Relaxed crystal structures

Ir3Ge4 (C2/m), relaxed in r2SCAN:
{"group": "C2/m", "cell": {"a": 12.199, "b": 3.59, "c": 6.163, "beta": 114.44}, "sites": [["Ir", "2a", 0, 0, 0], ["Ir", "4i", 0.2551, 0, 0.3049], ["Ge", "4i", 0.1574, 0, 0.843], ["Ge", "4i", 0.403, 0, 0.706]]}

Na3Ir4Ge4 (I-43m), relaxed in PBEsol:
{"group": "I-43m", "cell": {"a": 7.517}, "sites": [["Na", "6b", 0, 0.5, 0.5], ["Ir", "8c", 0.1331, 0.1331, 0.1331], ["Ge", "8c", 0.3133, 0.3133, 0.3133]]}

SrIr2Ge2 (I4/mmm), relaxed in LDA:
{"group": "I4/mmm", "cell": {"a": 4.145, "c": 10.551}, "sites": [["Sr", "2a", 0, 0, 0], ["Ir", "4d", 0, 0.5, 0.25], ["Ge", "4e", 0, 0, 0.3721]]}

NaIrGe (P4/nmm), relaxed in r2SCAN:
{"group": "P4/nmm", "origin": 2, "cell": {"a": 4.114, "c": 6.913}, "sites": [["Na", "2c", 0.25, 0.25, 0.3424], ["Ir", "2a", 0.75, 0.25, 0], ["Ge", "2c", 0.25, 0.25, 0.8031]]}

NaIrGe (Pnma), relaxed in r2SCAN:
{"group": "Pnma", "cell": {"a": 7.527, "b": 4.171, "c": 6.651}, "sites": [["Na", "4c", -0.0072, 0.25, 0.1485], ["Ir", "4c", 0.1352, 0.25, 0.566], ["Ge", "4c", 0.3104, 0.25, 0.8763]]}
